Relaxed point defects in InP (P63mc)

Each is one defect in a periodic cell, named by the atoms that it adds and removes. Nearby atoms may have rearranged, and its site needn't be the most stable one. Unless it was free, the lattice is the bulk crystal's, which may come from another functional.

One interstitial Se atom (In24P24Se, charge -2), relaxed in r2SCAN+rVV10:
49
Lattice="8.3101 0 -6.8196 -4.1551 7.1968 -6.8196 4.1551 7.1968 6.8196" pbc="T T T"
Se 4.146 7.205 -12.173
In 4.168 4.924 -10.342
In 2.219 8.369 -10.346
P 4.167 4.828 -7.742
P 2.125 8.38 -7.746
P 6.217 8.382 -7.729
In 2.076 5.979 -6.872
In 6.262 5.99 -6.865
In 4.157 9.617 -6.866
In 8.346 2.36 -6.725
In -2.124 6.009 -6.721
In 6.255 13.228 -6.696
P 4.253 2.406 -4.331
P 2.216 5.967 -4.308
P 6.29 6.105 -4.298
P 0.005 9.575 -4.33
P 4.1 9.564 -4.297
P 8.323 9.669 -4.323
P 8.378 2.75 -4.134
P -1.773 5.866 -4.137
P 5.948 13.044 -4.109
In -2.117 8.365 -3.507
In 2.207 1.171 -3.432
In 4.295 4.799 -3.443
In 2.061 8.346 -3.444
In 6.237 8.492 -3.439
In 0.254 4.721 -3.325
In 8.381 5.071 -3.321
In 3.952 11.875 -3.293
P 2.154 1.211 -0.912
P 4.186 4.814 -0.886
P 2.08 8.38 -0.881
P 6.218 8.413 -0.875
P 10.361 8.444 -0.91
P -0.023 11.946 -0.904
P 0.064 4.77 -0.797
P 8.322 4.864 -0.798
P 4.1 11.967 -0.773
In 4.216 2.392 -0.071
In -0.02 9.569 -0.06
In 8.309 9.637 -0.071
In 2.103 5.999 0.019
In 6.236 6.012 0.02
In 4.145 9.579 0.031
P 6.164 5.973 2.561
P 2.146 6.145 2.552
P 4.273 9.57 2.566
In 4.104 4.766 3.393
In 2.116 8.537 3.397

One interstitial Se atom (In24P24Se), loosely relaxed in r2SCAN+rVV10:
49
Lattice="8.3101 0 -6.8196 -4.1551 7.1968 -6.8196 4.1551 7.1968 6.8196" pbc="T T T"
Se 4.744 6.41 -11.283
In 2.148 8.341 -10.197
P 2.042 8.349 -7.653
P 6.225 8.419 -7.691
P 4.1 4.748 -7.585
In 6.204 6.007 -6.878
In 2.013 5.962 -6.773
In 4.113 9.575 -6.848
In 8.294 9.617 -6.812
In 6.201 13.143 -6.765
In 8.277 2.366 -6.732
P -1.261 6.487 -4.538
P 6.205 6.032 -4.317
P 8.304 9.512 -4.257
P 4.155 9.57 -4.295
P 0.174 9.832 -4.291
P 4.234 2.419 -4.222
P 8.338 2.482 -4.193
P 2.097 5.987 -4.231
P 5.93 13.151 -4.234
In 2.126 1.306 -3.414
In 4.183 4.819 -3.416
In 8.247 4.872 -3.403
In 2.087 8.393 -3.417
In 6.21 8.374 -3.394
In -1.891 8.7 -3.383
In 3.909 11.935 -3.441
In 0.051 4.739 -3.326
In 10.416 8.409 -3.338
In 7.793 11.712 -3.214
P 2.059 1.278 -0.876
P 4.126 4.82 -0.869
P 8.265 4.79 -0.852
P 2.026 8.373 -0.86
P 4.173 11.902 -0.921
P -0.034 4.761 -0.806
P 6.205 8.389 -0.841
P 10.37 8.361 -0.791
P 0.012 12.027 -0.82
In 2.179 13.243 -0.172
In 4.15 2.427 -0.003
In 2.042 5.985 0.016
In 6.194 5.991 0.014
In 4.1 9.546 0.004
In 8.285 9.546 0.068
P 2.015 6.047 2.571
P 6.136 6.122 2.557
P 4.149 9.599 2.553
In 4.107 4.948 3.46

One interstitial Se atom (In24P24Se, charge +2), loosely relaxed in r2SCAN+rVV10:
49
Lattice="8.3101 0 -6.8196 -4.1551 7.1968 -6.8196 4.1551 7.1968 6.8196" pbc="T T T"
In 4.136 4.789 -10.18
In 1.779 8.238 -10.204
In 6.388 8.007 -9.883
P 4.134 4.794 -7.657
P 2.1 8.352 -7.684
P 6.273 8.311 -7.432
In 4.153 9.61 -6.877
In 2.035 5.943 -6.847
In 6.252 13.227 -6.773
In 6.216 5.859 -6.708
In 8.338 9.602 -6.711
P -2.124 5.909 -4.351
P -0.414 9.664 -4.382
P 4.105 2.445 -4.347
P 2.024 5.991 -4.304
P 4.022 9.601 -4.315
P 6.146 5.992 -4.19
P 8.271 9.6 -4.18
P 6.206 13.122 -4.25
Se 8.305 2.442 -3.512
In -0.02 4.766 -3.466
In 4.075 4.795 -3.362
In 1.995 8.351 -3.443
In 6.123 8.423 -3.423
In 4.086 11.975 -3.43
In 10.391 8.467 -3.327
In 8.276 5.18 -3.167
P 2.214 1.04 -1.124
P -0.041 4.771 -0.908
P 2.016 8.402 -0.9
P 6.21 8.363 -0.872
P 4.135 11.946 -0.892
P 4.053 4.777 -0.829
P 10.457 8.424 -0.768
P -0.056 11.954 -0.845
P 8.297 4.875 -0.695
In 0.235 2.308 -0.291
In 4.151 2.33 -0.162
In 4.124 9.559 -0.057
In 8.301 9.582 -0.067
In 2.052 13.139 -0.102
In 1.974 6.013 -0.007
In 6.129 5.976 -0.004
P 1.608 3.082 1.782
P 6.157 5.926 2.517
P 4.112 9.587 2.494
P 2.025 6.119 2.562
In 6.207 8.35 3.191
In 4.061 4.86 3.438

One interstitial Se atom (In24P24Se, charge +4), loosely relaxed in r2SCAN+rVV10:
49
Lattice="8.3101 0 -6.8196 -4.1551 7.1968 -6.8196 4.1551 7.1968 6.8196" pbc="T T T"
In 6.191 8.081 -10.259
P 4.062 4.788 -7.718
P 6.117 8.381 -7.748
P 1.888 8.313 -7.641
In 8.129 2.331 -6.975
In 6.127 5.966 -6.888
In 3.989 9.495 -6.892
In 1.978 5.916 -6.813
In 8.238 9.472 -6.826
P -2.108 5.807 -4.426
P 6.066 6.099 -4.353
Se 8.239 2.375 -4.279
P 4.143 2.514 -4.304
P 1.979 6 -4.266
P 8.275 9.51 -4.302
P 4.011 9.577 -4.345
P 6.321 13.153 -4.317
P -0.125 9.745 -4.109
In 6.125 8.473 -3.464
In 5.996 1.094 -3.364
In 2.098 1.375 -3.388
In -0.02 4.703 -3.425
In 4.081 4.86 -3.379
In 8.039 4.95 -3.439
In 10.339 8.314 -3.357
In 4.306 11.905 -3.444
In 8.314 11.892 -3.417
In 2.035 8.353 -3.298
P -1.592 11.061 -2.712
P -0.186 11.85 -1.127
P -0.107 4.745 -0.861
P 8.27 4.693 -0.941
P 6.133 8.427 -0.932
P 4.105 11.86 -0.921
P 1.967 1.195 -0.85
P 4.15 4.779 -0.823
P 1.997 8.261 -0.765
P 10.209 8.327 -0.839
In 6.257 6.045 -0.161
In 2.144 13.188 -0.147
In 4.027 2.41 0.039
In 2.011 5.826 -0.006
In 10.286 5.952 -0.011
In 4.057 9.494 0.024
In 8.17 9.612 -0.025
P 6.704 6.279 2.366
P 4.084 9.5 2.561
P 2.166 5.752 2.688
In 4.747 5.096 3.076

One interstitial Se atom (In24P24Se, charge -1, atomic moments summing to 0.5 μB), relaxed in r2SCAN+rVV10:
49
Lattice="8.3101 0 -6.8196 -4.1551 7.1968 -6.8196 4.1551 7.1968 6.8196" pbc="T T T"
Se 4.538 6.264 -11.125
In 2.178 8.35 -10.202
P 2.074 8.348 -7.659
P 6.256 8.426 -7.712
P 4.161 4.777 -7.581
In -1.96 6.049 -6.939
In 4.146 9.577 -6.852
In 8.295 2.37 -6.761
In 2.073 5.949 -6.772
In 6.226 6.032 -6.842
In 4.17 2.4 -6.735
P -1.497 6.366 -4.46
P 6.211 6.058 -4.282
P 8.377 9.533 -4.306
P 4.188 9.563 -4.3
P 0.176 9.795 -4.295
P 5.778 13.271 -4.342
P 4.253 2.45 -4.204
P 8.363 2.467 -4.223
P 2.063 6.002 -4.229
In 2.168 1.279 -3.42
In 4.164 4.851 -3.428
In 8.245 4.855 -3.426
In 2.116 8.396 -3.419
In 6.296 8.421 -3.391
In -1.891 8.645 -3.418
In 3.885 11.927 -3.447
In 0.036 4.743 -3.315
In 7.365 11.556 -3.099
P 2.085 1.271 -0.874
P 4.155 4.831 -0.873
P 8.276 4.785 -0.878
P 2.075 8.388 -0.867
P 4.192 11.936 -0.928
P -0.006 4.783 -0.793
P 6.26 8.405 -0.831
P 10.386 8.397 -0.842
P 0.027 12.044 -0.801
In 4.178 2.434 -0.018
In 2.078 5.996 0.018
In 6.227 6.006 0.008
In 10.354 5.99 0.002
In 0.012 9.612 -0.005
In 4.152 9.576 -0.007
P 4.203 9.602 2.55
P 2.024 6.029 2.571
P 6.099 6.099 2.553
In 2.129 8.418 3.431
In 4.094 4.915 3.478

One interstitial Se atom (In24P24Se, charge +1, atomic moments summing to 0.6 μB), loosely relaxed in r2SCAN+rVV10:
49
Lattice="8.3101 0 -6.8196 -4.1551 7.1968 -6.8196 4.1551 7.1968 6.8196" pbc="T T T"
Se 4.934 6.403 -11.402
In 2.081 8.371 -10.179
P 6.202 8.41 -7.665
P 4.108 4.769 -7.586
P 2.029 8.358 -7.639
In 8.251 2.37 -6.755
In 2.028 5.98 -6.753
In 6.211 5.999 -6.846
In 4.095 9.576 -6.812
In 8.287 9.598 -6.801
In 6.172 13.16 -6.782
P -1.125 6.496 -4.626
P 6.218 6.035 -4.294
P 4.15 9.579 -4.266
P 0.122 9.752 -4.276
P 4.202 2.427 -4.238
P 8.281 2.47 -4.21
P 2.136 5.986 -4.217
P 8.3 9.539 -4.25
P 6.004 13.178 -4.233
In 2.096 1.301 -3.441
In 4.206 4.814 -3.386
In 8.248 4.86 -3.377
In 2.096 8.383 -3.391
In 6.212 8.382 -3.379
In 3.976 11.956 -3.429
In 0.105 4.724 -3.314
In 10.396 8.398 -3.348
In -1.981 8.73 -3.341
In 7.85 11.756 -3.213
P 2.038 1.303 -0.899
P 4.179 11.914 -0.885
P -0.038 4.767 -0.803
P 4.127 4.814 -0.843
P 8.254 4.781 -0.831
P 2.018 8.367 -0.846
P 6.198 8.389 -0.829
P 10.353 8.366 -0.804
P -0.036 11.999 -0.833
In 2.133 13.253 -0.338
In 4.134 2.417 -0.002
In 2.042 5.977 0.023
In 6.189 5.993 0.03
In 4.088 9.538 0.008
In 8.277 9.557 0.051
P 4.122 9.597 2.548
P 2.012 6.03 2.572
P 6.152 6.087 2.581
In 4.095 4.913 3.44

One interstitial Se atom (In24P24Se, charge +3, atomic moments summing to 0.5 μB), loosely relaxed in r2SCAN+rVV10:
49
Lattice="8.3101 0 -6.8196 -4.1551 7.1968 -6.8196 4.1551 7.1968 6.8196" pbc="T T T"
In 1.826 8.238 -10.177
In 6.259 8.225 -10.118
P 4.073 4.736 -7.659
P 2.044 8.288 -7.664
P 6.16 8.35 -7.626
In 4.072 9.548 -6.852
In 1.999 5.902 -6.797
In 6.129 5.935 -6.832
In 8.218 9.547 -6.793
P 4.083 2.406 -4.277
P 2.012 5.976 -4.252
P 6.155 6.019 -4.298
P 8.266 9.545 -4.258
P 4.111 9.607 -4.31
P -0.124 9.68 -4.276
P 6.217 13.112 -4.275
Se 8.182 2.325 -4.204
P -2.107 5.916 -4.245
In 2.049 1.207 -3.374
In -0.029 4.742 -3.371
In 4.131 4.795 -3.418
In 2.174 8.332 -3.38
In 6.167 8.395 -3.402
In 8.282 11.948 -3.369
In 4.155 11.961 -3.379
In 8.175 4.921 -3.327
In 10.361 8.486 -3.338
In 0.216 12.116 -3.206
P 4.101 4.769 -0.878
P 1.997 8.439 -0.865
P 6.143 8.361 -0.865
P 2.025 1.131 -0.819
P -0.084 4.763 -0.82
P 8.219 4.754 -0.83
P 10.294 8.334 -0.818
P 4.079 11.95 -0.845
P -0.076 11.964 -0.749
In 2.006 6.03 -0.159
In -0.067 2.341 -0.112
In 4.152 2.332 -0.133
In 10.28 5.943 0.013
In 6.141 5.981 -0.021
In 8.204 9.544 -0.006
In 4.101 9.571 0.007
In 2.036 13.139 0.046
P 2.373 3.771 1.783
P 2.087 5.881 2.514
P 6.294 6.033 2.529
P 4.127 9.549 2.557
